Relaxed surfaces of W5Ti2BiK (P4/nmm)

Miller indices refer to the conventional cell with roughly a = 4.5 Å, c = 18.4 Å. A slab's termination, or an adsorbate's site, needn't be the most stable one. Unless it was free, the lattice is the bulk crystal's, which may come from another functional.

A (001) slab (2 Bi, 2 K, 4 Ti and 10 W atoms), relaxed in r2SCAN+rVV10:
18
Lattice="4.4956 0 0 0 4.4956 0 0 0 31.3192" pbc="T T F"
K 3.372 3.372 7.675
Bi 1.124 1.124 9.174
Ti 3.372 1.124 11
Ti 1.124 3.372 11
W 1.124 1.124 12.518
W 3.372 3.372 12.535
W 3.372 1.124 14.082
W 1.124 3.372 14.082
W 1.124 1.124 15.651
W 3.372 3.372 15.669
W 3.372 1.124 17.237
W 1.124 3.372 17.237
W 1.124 1.124 18.784
W 3.372 3.372 18.802
Ti 3.372 1.124 20.319
Ti 1.124 3.372 20.319
Bi 3.372 3.372 22.145
K 1.124 1.124 23.644

A (100) slab (6 Bi, 6 K, 12 Ti and 30 W atoms), relaxed in r2SCAN+rVV10:
54
Lattice="4.4956 0 0 0 18.3208 0 0 0 26.7991" pbc="T T F"
K 3.372 10.751 7.121
Bi 3.372 6.181 7.383
Ti 1.124 14.121 7.627
W 3.372 15.546 7.786
W 3.372 0.158 7.864
W 3.372 3.095 7.923
Ti 1.124 4.569 7.865
W 1.124 16.968 7.91
W 1.124 1.662 7.995
Bi 1.124 11.895 9.624
K 1.124 7.768 9.731
Ti 3.372 13.773 9.794
Ti 3.372 4.759 9.999
W 1.124 15.286 9.965
W 3.372 16.844 10.048
W 1.124 0.092 10.1
W 3.372 1.666 10.133
W 1.124 3.23 10.138
K 3.372 10.471 12.012
Ti 1.124 13.646 12.12
W 3.372 15.169 12.187
W 3.372 0.044 12.308
W 1.124 16.749 12.268
W 1.124 1.636 12.351
W 3.372 3.222 12.372
Ti 1.124 4.718 12.399
Bi 3.372 6.509 12.367
Bi 1.124 11.812 14.432
Ti 3.372 13.602 14.4
W 1.124 15.099 14.427
W 3.372 16.685 14.448
W 3.372 1.571 14.531
W 1.124 18.277 14.492
W 1.124 3.152 14.612
Ti 3.372 4.675 14.679
K 1.124 7.85 14.787
W 3.372 15.091 16.662
W 1.124 16.654 16.666
W 3.372 18.228 16.699
W 1.124 1.476 16.751
W 3.372 3.035 16.834
Ti 1.124 13.562 16.8
Ti 1.124 4.548 17.005
K 3.372 10.552 17.068
Bi 3.372 6.426 17.175
W 3.372 16.659 18.804
W 3.372 1.353 18.889
Ti 3.372 13.752 18.934
W 1.124 15.225 18.876
W 1.124 18.163 18.935
W 1.124 2.774 19.013
Ti 3.372 4.2 19.172
Bi 1.124 12.139 19.417
K 1.124 7.57 19.678

A (101) slab (6 Bi, 6 K, 12 Ti and 30 W atoms), relaxed in r2SCAN+rVV10 with the first 20 atoms held:
54
Lattice="4.4956 0 0 0 18.8643 0 0 0 28.6931" pbc="T T F"
Ti 3.372 11.935 12.146
Ti 1.124 2.644 12.181
W 1.124 13.418 12.51
K 3.372 5.778 12.95
W 3.372 14.922 12.879
W 1.124 16.464 13.258
W 3.372 17.985 13.631
Bi 3.372 9.616 13.892
W 1.124 0.642 14.004
Ti 1.124 11.399 14.329
Ti 3.372 2.108 14.364
W 3.372 12.865 14.689
Bi 1.124 3.891 14.801
W 1.124 14.386 15.062
W 3.372 15.908 15.436
K 1.124 7.73 15.743
W 1.124 17.45 15.814
W 3.372 0.089 16.183
Ti 1.124 1.573 16.547
Ti 3.372 10.863 16.512
K 3.372 18.376 6.022
Ti 3.372 13.443 7.694
W 1.124 14.774 8.226
W 3.372 16.109 8.662
W 1.124 17.59 8.919
Bi 3.372 11.011 9.302
W 3.372 0.166 9.415
W 1.124 1.567 9.684
Ti 1.124 12.574 9.873
Ti 3.372 3.043 10.026
Bi 1.124 4.724 10.077
W 3.372 13.993 10.306
W 1.124 15.486 10.739
K 1.124 8.792 10.946
W 3.372 17.007 11.11
W 1.124 18.528 11.496
W 3.372 1.169 11.862
W 1.124 12.338 16.832
W 3.372 13.844 17.197
W 1.124 15.365 17.583
K 3.372 4.716 17.747
W 3.372 16.886 17.954
W 1.124 18.379 18.387
Bi 3.372 8.783 18.616
Ti 1.124 10.465 18.668
Ti 3.372 0.933 18.82
W 3.372 11.94 19.009
W 1.124 13.342 19.278
Bi 1.124 2.496 19.391
W 3.372 14.782 19.774
W 1.124 16.262 20.031
W 3.372 17.598 20.467
Ti 1.124 0.064 20.999
K 1.124 13.995 22.671

A (210) slab (12 Bi, 12 K, 24 Ti and 60 W atoms), relaxed in r2SCAN+rVV10:
108
Lattice="10.0526 0 0 0 18.3208 0 0 0 26.6178" pbc="T T F"
K 3.178 17.645 5.258
Bi 0.585 12.809 6.954
Ti 5.472 14.267 7.648
Ti 5.618 4.1 7.661
W 0.7 0.07 7.912
W 0.65 2.697 7.906
K 3.412 10.97 7.886
W 0.56 15.668 7.881
W 5.695 1.485 7.98
W 5.461 16.954 7.993
Bi 3.491 5.964 8.166
Ti 8.667 13.935 8.58
W 3.409 0.11 8.734
Ti 8.554 4.322 8.668
W 3.566 2.977 8.842
W 3.494 15.456 8.779
W 8.572 1.56 8.882
W 8.567 16.894 8.871
K 6.489 7.57 9.244
Bi 6.532 12.115 9.346
Ti 1.514 13.792 9.546
Ti 1.533 4.574 9.686
W 6.547 15.266 9.737
W 6.545 0.025 9.897
W 6.553 3.117 9.853
W 1.512 16.832 9.914
W 1.519 1.585 9.96
K 9.596 10.619 10.103
Bi 9.524 6.366 10.58
Ti 4.513 13.727 10.624
Ti 4.504 4.689 10.667
W 9.549 15.211 10.749
W 9.558 3.174 10.826
W 4.513 16.763 10.847
W 9.542 0.029 10.864
W 4.531 1.601 10.878
K 2.506 7.784 11.549
Bi 2.501 11.894 11.594
Ti 7.549 13.639 11.691
W 2.524 3.21 11.841
Ti 7.543 4.698 11.823
W 2.511 15.144 11.777
W 7.531 16.729 11.832
W 2.533 0.008 11.867
W 7.538 1.616 11.87
K 5.528 10.504 12.682
Ti 0.493 13.625 12.734
W 5.535 0.015 12.83
W 0.499 1.619 12.845
W 5.527 3.21 12.845
Ti 0.508 4.711 12.837
Bi 5.513 6.483 12.815
W 5.526 15.13 12.77
W 0.495 16.705 12.808
W 3.526 1.616 13.81
W 8.548 3.19 13.848
Bi 8.56 11.838 13.803
Ti 3.513 13.61 13.781
W 8.546 15.111 13.772
W 3.522 16.702 13.773
W 8.539 18.306 13.788
Ti 3.528 4.696 13.884
K 8.545 7.817 13.936
W 6.535 16.705 14.747
W 6.543 1.591 14.786
W 1.51 3.177 14.841
Ti 6.531 13.623 14.795
W 1.497 15.111 14.777
W 1.488 18.313 14.751
Ti 6.525 4.682 14.927
Bi 1.52 6.427 15.024
K 1.515 10.537 15.068
W 9.542 16.719 15.74
W 9.56 1.558 15.77
W 4.516 15.147 15.792
W 4.532 18.292 15.754
W 4.524 3.11 15.869
Ti 9.56 4.594 15.994
Bi 4.549 11.955 16.038
Ti 9.569 13.632 15.951
K 4.478 7.702 16.515
W 2.509 1.488 16.704
W 2.502 16.735 16.658
W 7.529 18.296 16.721
W 7.52 15.204 16.765
W 7.527 3.055 16.881
Ti 2.488 13.746 16.932
Ti 2.507 4.528 17.071
Bi 7.542 6.206 17.272
K 7.585 10.751 17.374
W 5.506 1.427 17.746
W 5.501 16.761 17.736
W 0.527 2.865 17.839
W 0.455 15.344 17.776
W 0.612 18.211 17.884
Ti 5.407 4.386 18.037
Ti 5.52 13.999 17.95
Bi 0.53 12.357 18.452
W 8.613 1.367 18.625
W 8.379 16.836 18.638
W 3.461 2.652 18.737
K 0.609 7.351 18.732
W 3.371 15.624 18.711
W 3.321 18.251 18.706
Ti 8.602 4.054 18.97
Ti 8.455 14.22 18.957
Bi 3.436 5.512 19.664
K 0.843 0.676 21.36

A (103) slab (6 Bi, 6 K, 12 Ti and 30 W atoms), relaxed in r2SCAN+rVV10 with the first 32 atoms held:
54
Lattice="4.4956 0 0 0 22.7497 0 0 0 30.1282" pbc="T T F"
Bi 3.372 4.864 12.122
W 1.124 8.905 12.306
W 3.372 12.747 12.343
W 1.124 16.619 12.402
K 1.124 2.412 13.108
Ti 1.124 6.343 13.211
W 3.372 10.152 13.224
W 1.124 14.025 13.284
Ti 3.372 17.835 13.297
K 3.372 21.766 13.4
W 3.372 7.558 14.106
W 1.124 11.431 14.165
W 3.372 15.272 14.202
Bi 1.124 19.313 14.385
Ti 3.372 5.01 15.021
W 1.124 8.82 15.034
W 3.372 12.693 15.094
Ti 1.124 16.502 15.107
Bi 3.372 2.199 15.743
W 1.124 6.24 15.926
W 3.372 10.082 15.963
W 1.124 13.954 16.023
K 1.124 22.496 16.728
Ti 1.124 3.678 16.831
W 3.372 7.487 16.844
W 1.124 11.36 16.904
Ti 3.372 15.17 16.918
K 3.372 19.101 17.02
W 3.372 4.893 17.726
W 1.124 8.766 17.786
W 3.372 12.607 17.822
Bi 1.124 16.648 18.006
Ti 3.372 10.779 7.859
Bi 3.372 7.914 8.407
W 1.124 11.801 8.883
K 1.124 5.285 9.364
Ti 1.124 9.153 9.537
W 3.372 12.9 9.774
W 3.372 10.29 10.479
W 1.124 14.182 10.629
Ti 3.372 7.697 11.374
W 1.124 11.511 11.448
W 3.372 15.36 11.6
W 1.124 6.152 18.528
W 3.372 10.001 18.68
Ti 1.124 13.815 18.754
W 3.372 7.33 19.499
W 1.124 11.222 19.649
W 1.124 8.612 20.354
Ti 3.372 12.359 20.591
K 3.372 16.227 20.764
W 3.372 9.712 21.245
Bi 1.124 13.598 21.721
Ti 1.124 10.733 22.269

A (111) slab (8 Bi, 8 K, 16 Ti and 40 W atoms), relaxed in r2SCAN+rVV10:
72
Lattice="6.3578 0 0 3.1789 18.5945 0 0 0 27.6505" pbc="T T F"
K 6.358 12.986 5.902
Bi 3.179 12.347 7.264
W 1.603 1.05 8.102
W 4.754 1.05 8.102
Ti 1.502 3.663 8.264
Ti 4.856 3.663 8.264
W 3.179 15.041 8.674
W 6.358 15.294 8.672
W 3.179 17.901 9.158
W 6.358 17.925 9.214
Ti 4.708 13.203 9.536
Ti 8.007 13.203 9.536
W 3.179 2.327 9.808
W 6.358 2.293 9.844
Bi 3.179 5.427 9.915
K 6.358 6.794 10.042
K 3.179 9.795 10.004
W 4.762 16.101 10.477
W 7.953 16.101 10.477
Bi 6.358 11.102 10.744
W 1.591 0.552 11.126
W 4.767 0.552 11.126
Ti 1.597 3.603 11.62
Ti 4.761 3.603 11.62
W 3.179 14.196 11.606
W 6.358 14.193 11.596
W 3.179 17.307 12.323
W 6.358 17.292 12.324
Ti 4.781 12.371 12.804
Ti 7.934 12.371 12.804
W 3.179 1.812 12.947
W 6.358 1.821 12.948
W 4.768 15.382 13.484
W 7.948 15.382 13.484
Bi 6.358 5.052 13.563
K 3.179 6.384 13.746
K 6.358 8.95 13.904
Bi 3.179 10.281 14.088
W 4.768 18.546 14.167
W 7.948 18.546 14.167
W 3.179 13.513 14.702
W 6.358 13.522 14.703
Ti 1.603 2.963 14.846
Ti 4.755 2.963 14.846
W 3.179 16.621 15.327
W 6.358 16.636 15.327
W 6.358 1.138 16.044
Ti 4.776 11.73 16.03
Ti 7.94 11.73 16.03
W 3.179 1.141 16.054
W 4.77 14.781 16.524
W 7.946 14.781 16.524
Bi 3.179 4.232 16.906
W 4.762 17.827 17.173
W 7.953 17.827 17.173
K 6.358 5.539 17.646
K 3.179 8.54 17.608
Bi 6.358 9.907 17.736
W 3.179 13.041 17.807
W 6.358 13.007 17.842
Ti 1.529 2.131 18.115
Ti 4.829 2.131 18.115
W 6.358 16.003 18.436
W 3.179 16.027 18.492
W 3.179 0.04 18.979
W 6.358 0.292 18.977
Ti 4.68 11.671 19.386
Ti 8.035 11.671 19.386
W 4.782 14.283 19.549
W 7.933 14.283 19.549
Bi 6.358 2.987 20.386
K 3.179 2.348 21.749

A (102) slab (6 Bi, 6 K, 12 Ti and 30 W atoms), relaxed in r2SCAN+rVV10 with the first 24 atoms held:
54
Lattice="4.4956 0 0 0 20.4082 0 0 0 29.7496" pbc="T T F"
W 1.124 11.165 12.489
W 1.124 16.377 12.543
Bi 1.124 1.369 12.689
Bi 3.372 7.156 13.025
W 3.372 12.555 13.171
W 3.372 17.767 13.225
Ti 1.124 8.804 13.834
W 1.124 13.98 13.87
Ti 1.124 19.139 13.898
K 1.124 4.917 14.43
W 3.372 10.159 14.499
W 3.372 15.387 14.561
W 1.124 11.565 15.189
K 3.372 1.627 15.319
W 1.124 16.793 15.251
Ti 3.372 7.813 15.852
W 3.372 12.971 15.879
Ti 3.372 18.148 15.916
W 1.124 9.184 16.525
W 1.124 14.396 16.579
Bi 1.124 19.796 16.725
Bi 3.372 5.175 17.061
W 3.372 10.575 17.207
W 3.372 15.787 17.261
K 3.372 17.215 7.103
Ti 3.372 12.245 7.775
W 1.124 13.429 8.589
Bi 3.372 9.508 8.814
W 3.372 14.632 9.31
Ti 1.124 10.927 9.711
W 1.124 16.045 9.86
K 1.124 7.074 10.239
W 3.372 12.208 10.448
W 3.372 17.36 10.639
W 1.124 13.572 11.198
W 1.124 18.675 11.232
Ti 3.372 9.816 11.772
W 3.372 14.983 11.877
Ti 3.372 20.062 11.949
Ti 1.124 6.889 17.801
W 1.124 11.969 17.872
Ti 1.124 17.135 17.978
W 3.372 8.277 18.517
W 3.372 13.38 18.551
W 1.124 9.591 19.111
W 1.124 14.743 19.301
K 3.372 19.878 19.51
W 3.372 10.907 19.89
Ti 3.372 16.024 20.038
W 1.124 12.32 20.44
Bi 1.124 17.444 20.936
W 3.372 13.523 21.161
Ti 1.124 14.706 21.975
K 1.124 9.737 22.647

A (102) slab (10 Bi, 10 K, 20 Ti and 50 W atoms), relaxed in r2SCAN+rVV10 with the first 24 atoms held:
90
Lattice="4.4956 0 0 0 20.4082 0 0 0 37.8212" pbc="T T F"
W 1.124 9.184 16.525
W 1.124 14.396 16.579
Bi 1.124 19.796 16.725
Bi 3.372 5.175 17.061
W 3.372 10.575 17.207
W 3.372 15.787 17.261
Ti 1.124 6.823 17.87
W 1.124 12 17.906
Ti 1.124 17.158 17.934
K 1.124 2.936 18.466
W 3.372 8.178 18.535
W 3.372 13.406 18.596
W 1.124 9.584 19.225
W 1.124 14.812 19.287
K 3.372 20.054 19.355
Ti 3.372 5.833 19.887
W 3.372 10.991 19.915
Ti 3.372 16.168 19.952
W 1.124 7.204 20.56
W 1.124 12.416 20.614
Bi 1.124 17.815 20.76
Bi 3.372 3.194 21.097
W 3.372 8.594 21.243
W 3.372 13.806 21.297
K 3.372 17.357 7.217
Ti 3.372 12.337 7.763
W 1.124 13.487 8.61
Bi 3.372 9.582 8.758
W 3.372 14.674 9.348
Ti 1.124 10.984 9.687
W 1.124 16.051 9.915
K 1.124 7.154 10.174
W 3.372 12.253 10.453
W 3.372 17.334 10.703
W 1.124 13.603 11.236
W 1.124 18.65 11.229
Ti 3.372 9.867 11.716
Ti 3.372 20.016 11.798
W 3.372 14.996 11.946
Bi 1.124 1.286 12.106
W 1.124 11.186 12.45
W 1.124 16.408 12.647
Bi 3.372 7.281 12.977
W 3.372 12.561 13.203
W 3.372 17.823 13.299
Ti 1.124 8.839 13.803
Ti 1.124 19.271 13.824
W 1.124 13.988 13.921
K 1.124 4.891 14.225
W 3.372 10.163 14.472
W 3.372 15.404 14.623
K 3.372 1.59 14.972
W 1.124 11.56 15.19
W 1.124 16.836 15.29
Ti 3.372 7.813 15.851
W 3.372 12.962 15.895
Ti 3.372 18.181 15.948
Ti 1.124 4.81 21.874
W 1.124 10.028 21.927
Ti 1.124 15.177 21.971
W 3.372 6.155 22.531
W 3.372 11.43 22.631
K 1.124 0.992 22.849
W 1.124 7.586 23.198
W 1.124 12.827 23.349
K 3.372 18.099 23.596
W 3.372 9.003 23.9
Ti 3.372 3.72 23.997
Ti 3.372 14.151 24.018
W 1.124 5.168 24.522
W 1.124 10.43 24.618
Bi 1.124 15.709 24.844
W 3.372 6.582 25.175
W 3.372 11.805 25.372
Bi 3.372 1.296 25.715
W 1.124 7.995 25.876
Ti 1.124 2.974 26.023
Ti 1.124 13.123 26.106
W 3.372 4.34 26.592
W 3.372 9.388 26.585
W 1.124 5.657 27.118
W 1.124 10.737 27.369
K 3.372 15.836 27.647
W 3.372 6.939 27.906
Ti 3.372 12.006 28.134
W 1.124 8.316 28.473
Bi 1.124 13.409 29.063
W 3.372 9.503 29.211
Ti 1.124 10.654 30.058
K 1.124 5.634 30.605

A (101) slab (6 Bi, 6 K, 12 Ti and 30 W atoms), relaxed in r2SCAN+rVV10 with the first 24 atoms held:
54
Lattice="4.4956 0 0 0 18.8643 0 0 0 29.568" pbc="T T F"
Bi 3.372 9.616 12.146
W 1.124 0.642 12.259
Ti 3.372 2.108 12.618
Ti 1.124 11.399 12.584
W 3.372 12.865 12.943
Bi 1.124 3.891 13.056
W 1.124 14.386 13.317
W 3.372 15.908 13.69
K 1.124 7.73 13.998
W 1.124 17.45 14.068
W 3.372 0.089 14.437
Ti 1.124 1.573 14.801
Ti 3.372 10.863 14.767
W 1.124 12.347 15.131
W 3.372 13.851 15.5
K 3.372 4.706 15.57
W 1.124 15.392 15.878
W 3.372 16.914 16.251
Bi 3.372 8.545 16.512
W 1.124 18.435 16.625
Ti 1.124 10.328 16.95
Ti 3.372 1.037 16.984
W 3.372 11.794 17.309
Bi 1.124 2.82 17.422
Bi 3.372 11.389 7.348
Ti 1.124 12.753 8.241
W 3.372 14.155 8.689
W 1.124 15.524 9.115
K 1.124 9.203 9.155
W 3.372 17.02 9.382
W 1.124 18.47 9.828
W 3.372 1.009 10.125
Ti 3.372 11.979 10.281
Ti 1.124 2.423 10.351
K 3.372 5.517 10.769
W 1.124 13.431 10.779
W 3.372 14.943 11.175
W 1.124 16.469 11.543
W 3.372 17.984 11.919
W 1.124 13.316 17.649
W 3.372 14.831 18.025
W 1.124 16.357 18.393
K 1.124 6.919 18.799
W 3.372 17.869 18.789
Ti 3.372 10.013 19.217
Ti 1.124 0.457 19.287
W 1.124 11.427 19.443
W 3.372 12.83 19.74
W 1.124 14.28 20.186
K 3.372 3.233 20.413
W 3.372 15.777 20.453
W 1.124 17.145 20.879
Ti 3.372 18.547 21.327
Bi 1.124 1.047 22.22

A (203) slab (10 Bi, 10 K, 20 Ti and 50 W atoms), relaxed in r2SCAN+rVV10 with the first 40 atoms held:
90
Lattice="4.4956 0 0 0 39.0448 0 0 0 28.4805" pbc="T T F"
Bi 3.372 8.386 11.999
W 1.124 15.262 12.134
W 3.372 34.765 12.127
Bi 1.124 2.595 12.263
Ti 1.124 10.109 12.633
Ti 3.372 29.631 12.633
W 3.372 16.732 12.676
K 3.372 23.423 12.743
W 1.124 36.254 12.676
W 3.372 11.526 13.154
W 1.124 18.202 13.217
W 1.124 31.065 13.161
W 3.372 37.708 13.21
K 1.124 6.304 13.628
Ti 1.124 0.096 13.738
W 1.124 12.995 13.696
Ti 3.372 19.619 13.738
W 3.372 32.518 13.696
Bi 3.372 27.132 14.108
W 3.372 14.466 14.237
W 1.124 34.008 14.244
Bi 1.124 21.341 14.372
Ti 3.372 9.332 14.742
Ti 1.124 28.855 14.742
W 1.124 15.956 14.785
W 3.372 35.478 14.785
K 3.372 3.124 14.853
W 1.124 10.766 15.27
W 3.372 17.409 15.32
W 3.372 30.271 15.264
W 1.124 36.948 15.326
K 1.124 25.05 15.737
W 3.372 12.219 15.805
Ti 1.124 18.842 15.848
W 1.124 31.741 15.805
Ti 3.372 38.365 15.848
Bi 3.372 6.833 16.218
W 3.372 33.212 16.346
W 1.124 13.709 16.353
Bi 1.124 1.042 16.482
K 3.372 36.573 7.183
Bi 3.372 10.611 7.46
Ti 3.372 31.628 8.353
Ti 1.124 11.894 8.477
W 1.124 32.884 9.045
K 1.124 8.191 9.074
W 3.372 13.26 9.059
W 1.124 14.581 9.631
W 3.372 34.169 9.62
Bi 3.372 29.038 9.697
W 1.124 35.631 10.039
W 3.372 16.049 10.059
Ti 3.372 10.933 10.414
Ti 1.124 30.526 10.452
W 1.124 17.448 10.666
W 3.372 37.023 10.683
W 3.372 31.876 11.028
W 1.124 12.326 11.07
W 3.372 18.812 11.126
W 1.124 38.397 11.131
K 1.124 26.841 11.263
Ti 1.124 20.199 11.521
W 3.372 13.786 11.62
W 1.124 33.314 11.619
Ti 3.372 0.816 11.699
Ti 1.124 8.613 16.781
W 3.372 15.16 16.862
W 1.124 34.688 16.861
Ti 3.372 28.275 16.959
K 3.372 21.633 17.218
W 3.372 10.077 17.35
W 1.124 29.661 17.354
W 3.372 36.148 17.411
W 1.124 16.597 17.452
W 1.124 11.45 17.798
W 3.372 31.026 17.815
Ti 3.372 17.947 18.028
Ti 1.124 37.541 18.067
W 3.372 12.842 18.442
W 1.124 32.425 18.422
Bi 1.124 19.435 18.783
W 3.372 33.892 18.849
W 1.124 14.304 18.861
K 3.372 1.237 19.406
W 3.372 15.589 19.435
W 1.124 35.214 19.422
Ti 3.372 36.579 20.003
Ti 1.124 16.846 20.127
Bi 1.124 37.863 21.021
K 1.124 11.9 21.298
